Relaxed crystal structures

NaCa2ReO6 (R-3), relaxed in r2SCAN:
{"group": "R-3", "cell": {"a": 5.72, "c": 13.498}, "sites": [["Na", "3a", 0, 0, 0], ["Ca", "6c", 0, 0, 0.2673], ["Re", "3b", 0, 0, 0.5], ["O", "18f", 0.0378, 0.2828, 0.581]]}

Ba2CaWO6 (R-3), relaxed in r2SCAN:
{"group": "R-3", "cell": {"a": 5.952, "c": 14.506}, "sites": [["Ca", "3a", 0, 0, 0], ["Ba", "6c", 0, 0, 0.2502], ["W", "3b", 0, 0, 0.5], ["O", "18f", 0.1216, 0.3034, 0.5765]]}

CaMg(TeO3)2 (R-3), relaxed in r2SCAN:
{"group": "R-3", "cell": {"a": 5.501, "c": 16.508}, "sites": [["Ca", "3a", 0, 0, 0], ["Mg", "3b", 0, 0, 0.5], ["Te", "6c", 0, 0, 0.2789], ["O", "18f", 0.3166, -0.0093, 0.2381]]}

K2CaMgH6 (Fm-3m), relaxed in r2SCAN:
{"group": "Fm-3m", "cell": {"a": 8.423}, "sites": [["K", "8c", 0.25, 0.25, 0.25], ["Ca", "4a", 0, 0, 0], ["Mg", "4b", 0.5, 0.5, 0.5], ["H", "24e", 0.2645, 0, 0]]}

Na2CaOsH6 (R-3), relaxed in r2SCAN:
{"group": "R-3", "cell": {"a": 5.394, "c": 12.899}, "sites": [["Ca", "3a", 0, 0, 0], ["Os", "3b", 0, 0, 0.5], ["Na", "6c", 0, 0, 0.2548], ["H", "18f", 0.0588, 0.2826, 0.5761]]}

NaCa2IO6 (R-3), relaxed in r2SCAN:
{"group": "R-3", "cell": {"a": 5.73, "c": 13.543}, "sites": [["Na", "3a", 0, 0, 0], ["Ca", "6c", 0, 0, 0.264], ["I", "3b", 0, 0, 0.5], ["O", "18f", 0.0439, 0.2849, 0.581]]}

Ca2MgWO6 (R-3), relaxed in r2SCAN:
{"group": "R-3", "cell": {"a": 5.5, "c": 13.31}, "sites": [["Mg", "3a", 0, 0, 0], ["Ca", "6c", 0, 0, 0.2525], ["W", "3b", 0, 0, 0.5], ["O", "18f", 0.0809, 0.3179, 0.582]]}

Ca2AlNbO6 (R-3), relaxed in PBEsol:
{"group": "R-3", "cell": {"a": 5.397, "c": 13.119}, "sites": [["Al", "3a", 0, 0, 0], ["Ca", "6c", 0, 0, 0.2478], ["Nb", "3b", 0, 0, 0.5], ["O", "18f", 0.1029, 0.3405, 0.5847]]}

Ca2TiGeO6 (R-3), relaxed in PBEsol:
{"group": "R-3", "cell": {"a": 5.352, "c": 12.971}, "sites": [["Ge", "3a", 0, 0, 0], ["Ca", "6c", 0, 0, 0.2488], ["Ti", "3b", 0, 0, 0.5], ["O", "18f", 0.1049, 0.3388, 0.5841]]}

LiCa2IO6 (R-3), relaxed in r2SCAN:
{"group": "R-3", "cell": {"a": 5.529, "c": 13.173}, "sites": [["Li", "3a", 0, 0, 0], ["Ca", "6c", 0, 0, 0.2528], ["I", "3b", 0, 0, 0.5], ["O", "18f", 0.0761, 0.3074, 0.5816]]}

LiCa2IO6 (P21/c), no spin, relaxed in r2SCAN:
{"group": "P2_1/c", "cell": {"a": 5.436, "b": 5.613, "c": 9.366, "beta": 124.92}, "sites": [["Li", "2a", 0, 0, 0], ["Ca", "4e", 0.2345, 0.0555, 0.7477], ["I", "2d", 0.5, 0, 0.5], ["O", "4e", 0.1768, 0.1863, 0.4574], ["O", "4e", 0.2677, 0.7235, 0.4488], ["O", "4e", 0.356, 0.0318, 0.2649]]}
